Relaxed surfaces of TiHf2N3 (P-3m1)

Miller indices refer to the conventional cell with roughly a = 3.1 Å, c = 7.7 Å. A slab's termination, or an adsorbate's site, needn't be the most stable one. Unless it was free, the lattice is the bulk crystal's, which may come from another functional.

A (10-12) slab (8 Hf, 12 N and 4 Ti atoms), relaxed in RPBE:
24
Lattice="3.1845 0 0 0 9.4846 0 0 0 21.8127" pbc="T T F"
N 0 3.151 7.471
N 0 6.336 7.529
N 0 9.423 7.481
Hf 1.592 1.491 7.592
Hf 1.592 4.813 7.648
Ti 1.592 7.859 7.755
N 1.592 1.552 9.704
N 1.592 4.753 9.751
Ti 0 6.288 9.837
N 1.592 7.795 9.759
Hf 0 9.395 9.797
Hf 0 3.17 9.864
Hf 1.592 7.78 11.949
Hf 1.592 1.555 12.016
Ti 1.592 4.662 11.976
N 0 3.155 12.054
N 0 6.197 12.062
N 0 9.398 12.109
Ti 0 3.091 14.057
Hf 0 6.137 14.164
Hf 0 9.459 14.22
N 1.592 1.527 14.332
N 1.592 4.614 14.284
N 1.592 7.799 14.342

A (10-12) slab with H added as an adsorbate (1 H, 16 Hf, 24 N and 8 Ti atoms), relaxed in RPBE with the first 24 atoms held:
49
Lattice="6.3691 0 0 0 9.4846 0 0 0 21.8127" pbc="T T F"
N 0 3.151 6.221
N 3.185 3.151 6.221
N 0 9.423 6.231
N 3.185 9.423 6.231
Hf 1.592 1.491 6.342
Hf 4.777 1.491 6.342
N 0 6.336 6.279
N 3.185 6.336 6.279
Hf 1.592 4.813 6.398
Hf 4.777 4.813 6.398
Ti 1.592 7.859 6.505
Ti 4.777 7.859 6.505
N 1.592 1.552 8.454
N 4.777 1.552 8.454
N 1.592 4.753 8.501
N 4.777 4.753 8.501
N 1.592 7.795 8.509
N 4.777 7.795 8.509
Hf 0 9.395 8.547
Hf 3.185 9.395 8.547
Hf 0 3.17 8.614
Hf 3.185 3.17 8.614
Ti 0 6.288 8.587
Ti 3.185 6.288 8.587
Ti 1.596 4.663 10.714
Ti 4.773 4.663 10.714
Hf 1.576 7.81 10.709
Hf 4.793 7.81 10.709
Hf 1.571 1.53 10.766
Hf 4.798 1.53 10.766
N 3.185 3.141 10.8
N 0 3.156 10.804
N 0 6.203 10.806
N 3.185 6.208 10.801
N 0 9.403 10.848
N 3.185 9.405 10.866
Ti 0 3.111 12.806
Ti 3.185 3.122 12.794
Hf 0 6.148 12.909
Hf 3.185 6.145 12.894
N 1.595 1.533 13.041
N 4.774 1.533 13.041
N 1.591 4.617 13.019
N 4.778 4.617 13.019
N 1.603 7.799 13.045
N 4.766 7.799 13.045
Hf 3.185 9.458 12.981
Hf 0 9.477 13.237
H 0 9.375 15.143
